Relaxed structures from a DFT study of IrP2 (P21/c)

They can include metastable forms and reference structures, such as a clean host or a free molecule. Learned potentials proposed many of the starting structures, and made any amorphous part.

A crystal (IrP2), relaxed in rev-vdW-DF2:
{"group": "P2_1/c", "cell": {"a": 5.787, "b": 5.828, "c": 5.891, "beta": 111.45}, "sites": [["Ir", "4e", 0.2282, 0.5008, 0.7082], ["P", "4e", 0.1656, 0.6239, 0.3113], ["P", "4e", 0.3421, 0.1193, 0.6292]]}
